Relaxed surfaces of Ta4CoBe (I422)

Miller indices refer to the conventional cell with roughly a = 6.1 Å, c = 4.9 Å. A slab's termination, or an adsorbate's site, needn't be the most stable one. Unless it was free, the lattice is the bulk crystal's, which may come from another functional.

A (110) slab (4 Be, 4 Co and 16 Ta atoms), relaxed in r2SCAN with the first 12 atoms held:
24
Lattice="4.7838 0 0 2.3919 4.3367 0 0 0 30.8526" pbc="T T F"
Ta 1.196 2.168 11.787
Co 0 0 12.561
Be 2.392 0 12.561
Ta 3.588 2.168 13.335
Ta 1.196 0.774 14.729
Ta 5.98 3.562 14.729
Ta 3.588 2.168 16.123
Be 0 0 16.898
Co 2.392 0 16.898
Ta 1.196 2.168 17.672
Ta 3.588 0.774 19.066
Ta 3.588 3.562 19.066
Ta 3.588 2.168 7.72
Co 2.392 0 8.118
Be 0 0 8.22
Ta 1.196 2.168 9.045
Ta 3.598 0.768 10.387
Ta 3.578 3.569 10.387
Ta 1.196 2.168 20.478
Be 2.392 0 21.174
Co 0 0 21.252
Ta 3.588 2.168 22.184
Ta 1.242 0.8 23.208
Ta 5.934 3.536 23.208

A (211) slab (5 Be, 5 Co and 20 Ta atoms), relaxed in r2SCAN with the first 10 atoms held:
30
Lattice="4.9526 0 0 1.487 7.6346 0 0 0 25.6073" pbc="T T F"
Ta 5.184 6.957 10.807
Co 2.642 3.448 11.019
Be 1.487 5.171 12.209
Ta 3.898 1.662 12.421
Ta 3.963 4.731 12.846
Ta 2.808 7.335 12.761
Ta 1.387 2.77 13.186
Co 5.284 6.895 13.399
Be 2.642 0.984 14.588
Ta 1.587 5.109 14.801
Be 2.643 5.9 7.504
Ta 5.094 2.36 7.858
Ta 2.507 0.395 8.082
Ta 5.125 5.401 8.141
Co 1.497 7.602 8.44
Ta 2.599 3.419 8.514
Be 3.817 1.679 9.879
Ta 2.74 5.824 10.01
Ta 5.119 3.857 10.373
Ta 1.335 1.234 10.454
Ta 0.137 0.511 15.218
Ta 3.976 3.175 15.152
Ta 4.037 6.24 15.574
Co 1.485 2.731 15.84
Be 5.291 4.473 16.969
Ta 2.668 0.909 17.144
Ta 2.854 4.07 17.48
Ta 1.654 6.659 17.489
Ta 5.086 2.026 17.74
Co 4.089 6.158 18.13

A (101) slab (4 Be, 4 Co and 16 Ta atoms), relaxed in r2SCAN with the first 10 atoms held:
24
Lattice="4.9526 0 0 1.1552 4.8159 0 0 0 28.7755" pbc="T T F"
Co 0 0 11.559
Ta 2.476 0.697 11.895
Ta 2.476 3.208 13.108
Be 4.953 3.905 13.445
Ta 5.053 1.334 13.781
Ta 2.542 0.749 14.994
Co 3.797 2.994 15.331
Ta 1.321 3.691 15.667
Ta 5.118 1.386 16.88
Be 2.642 2.083 17.217
Ta 2.255 4.638 7.571
Co 2.328 1.938 7.754
Ta 4.896 2.552 8.212
Ta 3.639 0.267 9.302
Be 1.14 0.933 9.734
Ta 2.401 3.198 9.907
Ta 4.848 2.593 11.208
Ta 3.892 4.317 17.553
Ta 1.37 3.754 18.772
Co 1.511 1.149 19.184
Ta 3.96 1.867 19.408
Ta 3.926 4.308 20.57
Be 0.317 0.197 20.957
Ta 1.632 2.427 21.11

A (001) slab (10 Be, 10 Co and 40 Ta atoms), relaxed in r2SCAN:
60
Lattice="8.6733 0 0 0 8.6733 0 0 0 26.8595" pbc="T T F"
Co 0 0 7.498
Be 4.337 0 7.571
Ta 6.621 0.737 8.689
Ta 0.767 2.074 8.708
Ta 7.907 6.599 8.708
Ta 2.052 7.936 8.689
Ta 3.573 2.185 8.752
Ta 6.514 3.565 8.762
Ta 2.159 5.109 8.762
Ta 5.1 6.488 8.752
Co 0 4.337 9.621
Co 4.337 0 9.722
Be 0 0 9.914
Be 4.337 4.337 9.873
Ta 2.15 0.765 11.022
Ta 7.92 2.148 11.011
Ta 5.117 2.188 11.004
Ta 2.187 3.571 10.992
Ta 6.487 5.102 10.992
Ta 0.753 6.526 11.011
Ta 3.556 6.486 11.004
Ta 6.524 7.908 11.022
Be 4.337 0 12.164
Be 0 4.337 12.168
Co 4.337 4.337 12.244
Co 0 0 12.273
Ta 6.506 0.765 13.433
Ta 0.771 2.168 13.43
Ta 3.58 2.168 13.43
Ta 6.506 3.572 13.426
Ta 2.167 5.101 13.426
Ta 5.094 6.505 13.43
Ta 7.902 6.505 13.43
Ta 2.167 7.909 13.433
Co 4.337 0 14.615
Co 0 4.337 14.586
Be 0 0 14.692
Be 4.337 4.337 14.696
Ta 7.92 2.189 15.849
Ta 2.15 3.572 15.838
Ta 6.524 5.102 15.838
Ta 0.753 6.484 15.849
Ta 2.187 0.766 15.868
Ta 5.117 2.149 15.856
Ta 3.556 6.524 15.856
Ta 6.487 7.907 15.868
Be 0 4.337 16.945
Be 4.337 0 16.987
Co 4.337 4.337 17.138
Co 0 0 17.239
Ta 6.514 0.772 18.097
Ta 3.573 2.152 18.107
Ta 5.1 6.522 18.107
Ta 2.159 7.901 18.097
Ta 0.767 2.262 18.151
Ta 6.621 3.6 18.171
Ta 2.052 5.074 18.171
Ta 7.907 6.411 18.151
Be 4.337 4.337 19.289
Co 0 4.337 19.362

A (332) slab (9 Be, 9 Co and 36 Ta atoms), relaxed in r2SCAN:
54
Lattice="8.3844 0 0 0 8.6733 0 0 0 24.8855" pbc="T T F"
Be 8.248 4.355 7.537
Co 8.25 8.591 7.492
Ta 6.909 6.508 7.63
Ta 1.339 6.56 7.637
Ta 4.044 5.187 7.692
Ta 4.065 7.782 7.691
Co 6.21 4.283 8.551
Ta 4.677 2.206 8.69
Be 6.19 0.014 8.758
Ta 1.967 0.71 8.766
Ta 7.603 2.159 8.761
Ta 2.055 3.577 8.793
Co 4.128 0.032 9.928
Ta 8.342 5.097 9.946
Be 4.14 4.341 10.005
Ta 2.696 6.468 9.974
Ta 5.586 6.491 10.012
Ta 8.318 7.92 9.997
Ta 6.261 3.574 11.146
Be 2.079 0.013 11.221
Ta 6.234 0.786 11.188
Ta 0.624 2.171 11.151
Ta 3.484 2.207 11.242
Co 2.034 4.339 11.241
Co 0 0.05 12.443
Be 0 4.333 12.443
Ta 4.192 5.105 12.443
Ta 6.981 6.523 12.38
Ta 4.192 7.896 12.443
Ta 1.404 6.523 12.506
Ta 4.901 2.207 13.644
Co 6.35 4.339 13.645
Be 6.305 0.013 13.664
Ta 2.151 0.786 13.697
Ta 7.76 2.171 13.735
Ta 2.123 3.574 13.739
Be 4.244 4.341 14.881
Ta 0.043 5.097 14.939
Ta 2.798 6.491 14.873
Ta 5.689 6.468 14.911
Ta 0.066 7.92 14.889
Co 4.257 0.032 14.957
Be 2.194 0.014 16.128
Ta 6.417 0.71 16.12
Ta 0.782 2.159 16.124
Ta 6.33 3.577 16.092
Ta 3.707 2.206 16.195
Co 2.174 4.283 16.334
Ta 4.341 5.187 17.193
Ta 7.046 6.56 17.248
Ta 4.32 7.782 17.194
Be 0.136 4.355 17.349
Ta 1.475 6.508 17.256
Co 0.134 8.591 17.393

A (100) slab (10 Be, 10 Co and 40 Ta atoms), relaxed in r2SCAN:
60
Lattice="4.7838 0 0 0 12.2659 0 0 0 30.2324" pbc="T T F"
Be 2.391 0.001 7.564
Co 4.783 0.004 7.636
Ta 1.209 2.196 8.563
Ta 3.633 4.021 8.57
Ta 1.152 8.248 8.57
Ta 3.572 10.072 8.562
Ta 3.637 0.999 9.537
Ta 1.16 5.17 9.522
Ta 3.625 7.096 9.521
Ta 1.144 11.27 9.535
Co 2.404 3.083 10.47
Co 2.38 9.185 10.468
Be 0.005 3.08 10.574
Be 4.779 9.188 10.572
Ta 1.191 0.979 11.522
Ta 3.6 5.182 11.488
Ta 1.184 7.084 11.487
Ta 3.593 11.288 11.52
Ta 3.58 2.074 12.605
Ta 1.211 4.063 12.6
Ta 3.574 8.204 12.597
Ta 1.203 10.191 12.602
Be 2.393 0.001 13.594
Co 0 6.134 13.584
Be 2.392 6.132 13.581
Co 0.001 12.264 13.594
Ta 1.194 2.077 14.568
Ta 3.592 4.056 14.561
Ta 1.192 8.21 14.558
Ta 3.59 10.188 14.564
Ta 3.584 0.989 15.674
Ta 1.2 5.143 15.671
Ta 3.586 7.122 15.665
Ta 1.198 11.277 15.668
Co 2.392 3.065 16.648
Be 0.001 9.198 16.638
Co 2.392 9.201 16.638
Be 0 3.067 16.652
Ta 1.182 0.996 17.636
Ta 3.603 5.137 17.632
Ta 1.188 7.125 17.627
Ta 3.595 11.274 17.631
Ta 3.576 2.115 18.745
Ta 1.208 4.017 18.745
Ta 3.583 8.22 18.711
Ta 1.201 10.177 18.712
Be 2.387 0.012 19.661
Be 2.397 6.12 19.658
Co 4.771 0.014 19.765
Co 0.012 6.117 19.763
Ta 1.234 2.104 20.711
Ta 3.552 4.029 20.71
Ta 1.245 8.201 20.696
Ta 3.536 10.195 20.697
Ta 3.544 0.952 21.662
Ta 1.241 5.178 21.662
Ta 3.601 7.003 21.67
Ta 1.18 11.393 21.67
Co 2.391 9.195 22.597
Be 4.783 9.198 22.668

A (321) slab (7 Be, 7 Co and 28 Ta atoms), relaxed in r2SCAN with the first 15 atoms held:
42
Lattice="4.9526 0 0 -0.8235 11.3347 0 0 0 25.9757" pbc="T T F"
Ta 4.029 10.851 11.171
Be 2.642 5.529 11.314
Ta 3.963 7.761 11.4
Ta 0.166 5.233 12.029
Co 1.487 7.464 12.115
Ta 0.1 2.143 12.258
Ta 2.542 3.387 12.773
Be 0.332 9.4 12.916
Ta 2.476 0.296 13.002
Ta 2.808 9.103 13.632
Co 0 0 13.718
Ta 2.743 6.013 13.861
Ta 0.231 7.257 14.376
Be 3.797 1.935 14.519
Ta 0.166 4.166 14.605
Ta 1.261 1.77 7.749
Ta 3.697 2.909 8.151
Be 1.483 9.192 8.163
Ta 3.671 0.08 8.269
Co 0.31 10.972 8.77
Ta 3.95 8.8 8.874
Ta 3.909 5.805 9.185
Ta 1.293 3.917 9.646
Ta 1.417 6.984 9.632
Be -0.007 1.654 9.832
Ta 2.457 1.363 10.451
Co 3.77 3.638 10.488
Ta 1.586 9.59 10.641
Ta 1.298 1.613 15.222
Co 2.634 3.9 15.4
Ta 0.409 9.884 15.459
Ta 2.864 11.149 15.964
Be 1.458 5.825 16.119
Ta 2.84 8.029 16.155
Ta 3.979 5.501 16.761
Ta 3.803 2.391 17.032
Co 0.346 7.688 17.027
Ta 1.249 3.596 17.402
Be 4.115 9.656 17.7
Ta 1.229 0.637 17.763
Ta 1.619 9.533 18.111
Co 3.754 0.191 18.47

A (112) slab (5 Be, 5 Co and 20 Ta atoms), relaxed in r2SCAN:
30
Lattice="4.9526 0 0 0 8.6733 0 0 0 24.6244" pbc="T T F"
Ta 2.446 2.23 7.679
Co 1.267 4.264 8.065
Be 1.2 0.053 8.162
Ta 3.755 5.069 8.183
Ta 3.688 7.865 8.247
Ta 4.9 2.178 8.884
Ta 1.323 6.447 9.372
Ta 2.507 0.767 10.182
Ta 2.55 3.619 10.216
Co 0.035 8.639 10.155
Be 0.05 4.354 10.252
Ta 3.73 6.492 10.855
Ta 0.102 2.176 11.676
Co 3.797 4.383 12.312
Ta 1.321 5.148 12.312
Ta 1.321 7.935 12.312
Be 3.797 8.667 12.312
Ta 2.541 2.176 12.949
Ta 3.865 6.492 13.769
Ta 0.135 0.767 14.442
Ta 0.092 3.619 14.408
Be 2.592 4.354 14.372
Co 2.607 8.639 14.469
Ta 1.32 6.447 15.253
Ta 2.695 2.178 15.74
Ta 3.84 5.069 16.442
Ta 3.907 7.865 16.377
Be 1.442 0.053 16.463
Co 1.376 4.264 16.56
Ta 0.196 2.23 16.945

A (312) slab (7 Be, 7 Co and 28 Ta atoms), relaxed in r2SCAN with the first 16 atoms held:
42
Lattice="4.9526 0 0 0.3317 12.0588 0 0 0 25.4451" pbc="T T F"
Ta 4.029 10.967 10.947
Ta 1.321 0.898 11.001
Ta 0.166 3.467 11.431
Ta 2.743 5.457 11.485
Co 2.642 2.91 11.969
Be 0.332 8.94 11.969
Ta 0.231 6.393 12.454
Ta 2.808 8.383 12.507
Ta 1.653 10.952 12.938
Ta 3.898 0.883 12.992
Be 1.487 4.365 13.476
Co 4.129 10.395 13.476
Ta 1.387 1.818 13.96
Ta 3.963 3.808 14.014
Ta 2.808 6.377 14.444
Ta 0.432 8.367 14.498
Be 1.423 10.654 7.522
Ta 3.945 10.088 8.12
Ta 1.329 8.11 8.156
Ta 2.478 0.555 8.501
Ta 0.126 2.506 8.662
Co 4.95 0.064 8.786
Be 2.698 5.987 8.994
Ta 2.579 3.404 9.501
Ta 0.231 5.389 9.487
Ta 3.953 8.069 9.941
Ta 1.584 10.079 9.953
Co 1.456 7.446 10.368
Be 3.804 1.429 10.511
Be 2.987 11.859 14.949
Co 0.318 5.83 15.049
Ta 2.882 9.344 15.467
Ta 0.5 11.369 15.506
Ta 3.839 1.866 15.983
Ta 1.531 3.807 15.984
Co 1.452 1.243 16.516
Be 4.112 7.309 16.478
Ta 3.934 4.78 16.797
Ta 1.655 6.791 16.918
Ta 0.503 9.308 17.28
Ta 3.055 11.358 17.337
Co 2.929 8.918 17.888

A (310) slab (6 Be, 6 Co and 24 Ta atoms), relaxed in r2SCAN:
36
Lattice="4.7838 0 0 2.3919 9.6971 0 0 0 25.2896" pbc="T T F"
Co 2.288 3.834 7.742
Ta 5.914 5.999 7.677
Ta 5.965 9.605 7.682
Be 4.678 3.773 7.787
Ta 1.259 1.557 8.188
Ta 3.705 8.085 8.276
Ta 3.584 5.545 9.331
Ta 3.571 2.269 9.538
Co 0.02 0.008 9.732
Be 2.403 0.015 9.844
Ta 5.987 7.413 9.95
Ta 1.174 4.153 9.988
Ta 1.229 1.691 11.385
Ta 3.603 8.079 11.397
Be 2.387 5.801 11.628
Co 4.795 5.809 11.635
Ta 3.614 3.536 11.969
Ta 3.621 0.289 12.056
Ta 6.012 7.469 13.234
Ta 1.222 4.221 13.32
Co 2.403 1.949 13.654
Be 4.779 1.957 13.661
Ta 3.621 6.067 13.905
Ta 3.603 9.375 13.892
Ta 3.595 0.344 15.34
Ta 3.566 3.605 15.301
Be 4.795 7.743 15.445
Co 2.412 7.749 15.557
Ta 5.963 5.489 15.752
Ta 1.192 2.213 15.958
Ta 3.705 9.37 17.013
Ta 3.651 6.201 17.101
Co 4.68 3.924 17.547
Be 2.286 3.985 17.502
Ta 3.522 1.759 17.613
Ta 5.965 7.85 17.608

A (111) slab (14 Be, 14 Co and 56 Ta atoms), relaxed in r2SCAN:
84
Lattice="8.6733 0 0 0 12.9138 0 0 0 26.1454" pbc="T T F"
Ta 5.168 0.51 7.678
Ta 7.783 0.529 7.692
Ta 6.558 3.14 8.115
Co 8.59 4.618 8.243
Ta 2.242 9.845 8.204
Be 4.369 4.591 8.3
Co 4.303 11.043 8.263
Be 0.045 11.115 8.298
Ta 6.53 5.915 8.622
Ta 2.205 12.557 8.553
Ta 3.595 2.23 9.119
Ta 0.719 2.337 9.101
Ta 5.09 8.646 9.112
Ta 7.881 8.684 9.156
Ta 6.436 11.389 9.521
Ta 2.167 4.977 9.602
Co 4.274 6.388 9.671
Co 8.65 12.874 9.798
Be 0.018 6.379 9.891
Be 4.337 12.862 9.929
Ta 6.444 1.356 10.144
Ta 2.198 7.867 10.091
Ta 0.769 10.525 10.61
Ta 5.099 4.067 10.663
Ta 7.909 4.077 10.701
Ta 3.615 10.507 10.671
Ta 2.184 0.363 11.239
Ta 6.491 6.762 11.218
Co 0.005 8.196 11.422
Be 0.002 1.744 11.459
Co 4.333 1.756 11.534
Be 4.348 8.2 11.474
Ta 2.17 3.186 11.704
Ta 6.507 9.604 11.663
Ta 3.571 5.876 12.233
Ta 7.898 12.323 12.196
Ta 0.787 5.888 12.281
Ta 5.102 12.329 12.297
Ta 2.185 8.594 12.826
Ta 6.516 2.136 12.867
Be 0.005 9.975 13.04
Co 0.03 3.544 13.069
Be 4.342 3.571 13.105
Co 4.367 10.002 13.076
Ta 6.522 4.951 13.32
Ta 2.179 11.409 13.278
Ta 0.765 1.216 13.849
Ta 3.562 1.222 13.949
Ta 5.124 7.657 13.864
Ta 7.907 7.669 13.912
Ta 6.507 10.359 14.441
Ta 2.17 3.941 14.483
Co 8.669 11.789 14.611
Be 0.011 5.345 14.671
Co 4.341 5.349 14.724
Be 4.339 11.802 14.686
Ta 6.521 0.268 14.906
Ta 2.155 6.783 14.928
Ta 3.572 9.469 15.444
Ta 5.105 3.02 15.535
Ta 7.952 3.039 15.474
Ta 0.763 9.479 15.482
Ta 2.107 12.19 16.001
Ta 6.535 5.678 16.054
Be 0 0.684 16.216
Co 4.313 0.672 16.347
Be 4.355 7.166 16.255
Co 8.611 7.158 16.474
Ta 6.504 8.568 16.544
Ta 2.1 2.156 16.624
Ta 0.754 4.899 17.034
Ta 3.545 4.861 16.989
Ta 5.056 11.209 17.045
Ta 7.931 11.316 17.027
Ta 2.193 7.631 17.524
Ta 6.541 0.988 17.592
Be 4.382 2.43 17.847
Be 0.032 8.955 17.845
Co 8.64 2.503 17.882
Ta 6.578 3.701 17.941
Co 4.254 8.927 17.902
Ta 2.222 10.405 18.031
Ta 0.831 0.122 18.467
Ta 3.446 0.102 18.453

A (103) slab (14 Be, 14 Co and 56 Ta atoms), relaxed in r2SCAN:
84
Lattice="6.133 0 0 0 19.0106 0 0 0 25.703" pbc="T T F"
Co 0.026 18.964 7.492
Ta 1.055 4.06 7.857
Ta 4.094 13.534 7.872
Ta 5.217 2.156 8.16
Be 0.096 6.536 8.242
Ta 2.168 11.67 8.186
Be 3.136 16.012 8.287
Ta 1.985 1.18 8.449
Ta 5.1 10.685 8.492
Co 3.07 3.455 8.895
Ta 1.021 8.906 8.938
Co 0.021 12.909 8.865
Ta 4.152 18.394 8.886
Ta 4.04 7.867 9.151
Ta 0.949 17.377 9.155
Ta 5.104 4.788 9.728
Ta 2.067 5.88 9.667
Ta 5.128 15.325 9.655
Ta 2.03 14.255 9.773
Be 0.005 0.588 9.875
Be 3.075 10.091 9.907
Ta 0.937 2.864 10.421
Co 6.086 7.184 10.38
Ta 4.017 12.351 10.447
Co 3.031 16.642 10.397
Ta 4.058 1.815 10.622
Ta 1.006 11.316 10.645
Be 3.059 4.127 11.238
Ta 5.121 9.44 11.208
Ta 2.067 18.939 11.181
Be 6.122 13.621 11.256
Ta 2.068 8.382 11.442
Ta 5.133 17.891 11.431
Ta 4.062 6.439 11.854
Ta 0.99 15.941 11.875
Co 6.119 1.196 12.148
Ta 0.963 5.434 12.176
Co 3.053 10.683 12.16
Ta 4.034 14.932 12.194
Ta 5.134 3.515 12.678
Ta 2.067 13.018 12.7
Be 6.119 7.741 12.852
Be 3.054 17.247 12.852
Ta 2.067 2.464 13.003
Ta 5.134 11.968 13.025
Ta 4.034 0.55 13.509
Co 3.053 4.799 13.543
Ta 0.963 10.048 13.527
Co 6.119 14.287 13.555
Ta 4.062 9.043 13.849
Ta 0.99 18.552 13.828
Ta 2.068 7.1 14.261
Ta 5.133 16.602 14.272
Be 6.122 1.862 14.447
Ta 5.121 6.043 14.495
Be 3.059 11.356 14.465
Ta 2.067 15.554 14.522
Ta 1.006 4.167 15.058
Ta 4.058 13.668 15.081
Ta 4.017 3.131 15.256
Co 6.086 8.299 15.323
Ta 0.937 12.619 15.282
Co 3.031 17.852 15.306
Be 3.075 5.391 15.796
Be 0.005 14.895 15.828
Ta 2.03 1.228 15.93
Ta 5.128 0.158 16.048
Ta 2.067 9.602 16.036
Ta 5.104 10.694 15.975
Ta 0.949 17.116 16.548
Ta 4.04 7.616 16.552
Co 0.021 2.574 16.838
Ta 1.021 6.577 16.765
Co 3.07 12.027 16.808
Ta 4.152 16.099 16.817
Ta 5.1 4.798 17.211
Ta 1.985 14.303 17.254
Be 3.136 18.482 17.416
Ta 2.168 3.812 17.517
Be 0.096 8.947 17.461
Ta 5.217 13.327 17.543
Ta 4.094 1.948 17.831
Ta 1.055 11.423 17.846
Co 0.026 15.529 18.211

A (110) slab (16 Be, 16 Co and 64 Ta atoms), relaxed in r2SCAN:
96
Lattice="4.7838 0 0 0 17.3466 0 0 0 32.2466" pbc="T T F"
Ta 1.12 0.817 7.66
Ta 1.24 3.429 7.745
Ta 3.544 13.918 7.745
Ta 3.664 16.53 7.66
Ta 3.617 2.096 8.744
Ta 1.166 15.251 8.744
Ta 1.2 6.507 9.093
Ta 3.584 10.84 9.093
Co 0.052 4.419 9.46
Co 2.392 8.673 9.522
Co 4.732 12.928 9.46
Co 2.392 0 9.607
Be 2.553 4.338 9.644
Be 0 8.673 9.601
Be 2.231 13.008 9.644
Be 0 0 9.726
Ta 1.235 2.217 10.375
Ta 3.549 15.129 10.375
Ta 3.587 6.566 10.473
Ta 1.197 10.781 10.473
Ta 3.581 0.77 11.822
Ta 3.645 3.551 11.789
Ta 1.263 5.098 11.754
Ta 1.184 7.905 11.779
Ta 3.599 9.441 11.779
Ta 3.52 12.249 11.754
Ta 1.139 13.796 11.789
Ta 1.203 16.577 11.822
Ta 1.216 2.172 13.161
Ta 3.588 6.502 13.214
Ta 1.196 10.845 13.214
Ta 3.568 15.175 13.161
Be 0.035 4.34 13.95
Co 0 8.673 13.949
Be 4.749 13.006 13.95
Co 0 0 13.979
Be 2.392 0 13.971
Co 2.42 4.335 13.95
Be 2.392 8.673 13.951
Co 2.364 13.012 13.95
Ta 3.605 2.174 14.714
Ta 1.202 6.507 14.738
Ta 3.582 10.84 14.738
Ta 1.179 15.172 14.714
Ta 1.199 0.776 16.129
Ta 1.221 3.566 16.121
Ta 3.613 5.107 16.126
Ta 3.591 7.897 16.118
Ta 1.193 9.45 16.118
Ta 1.171 12.24 16.126
Ta 3.563 13.78 16.121
Ta 3.585 16.57 16.129
Ta 3.594 2.166 17.509
Ta 1.213 6.499 17.533
Ta 3.571 10.848 17.533
Ta 1.19 15.18 17.509
Be 0 0 18.296
Co 2.392 0 18.298
Co 0.028 4.338 18.297
Be 2.427 4.333 18.297
Be 0 8.673 18.276
Co 2.392 8.673 18.267
Be 2.357 13.014 18.297
Co 4.756 13.008 18.297
Ta 1.196 2.171 19.033
Ta 3.588 15.175 19.033
Ta 3.608 6.502 19.085
Ta 1.176 10.845 19.085
Ta 1.189 7.904 20.425
Ta 3.595 9.443 20.425
Ta 3.576 0.768 20.468
Ta 3.655 3.576 20.493
Ta 1.253 5.122 20.457
Ta 3.531 12.224 20.457
Ta 1.128 13.771 20.493
Ta 1.207 16.579 20.468
Ta 1.195 2.108 21.774
Ta 3.589 15.239 21.774
Ta 3.627 6.456 21.872
Ta 1.157 10.89 21.872
Be 2.392 8.673 22.521
Be 2.392 0 22.646
Be 0.161 4.335 22.603
Co 0 8.673 22.639
Be 4.623 13.012 22.603
Co 0 0 22.724
Co 2.444 4.255 22.787
Co 2.34 13.092 22.787
Ta 3.592 2.166 23.153
Ta 1.192 15.18 23.153
Ta 1.226 6.577 23.502
Ta 3.558 10.769 23.502
Ta 3.632 5.244 24.502
Ta 1.152 12.102 24.502
Ta 3.512 7.856 24.587
Ta 1.272 9.49 24.587
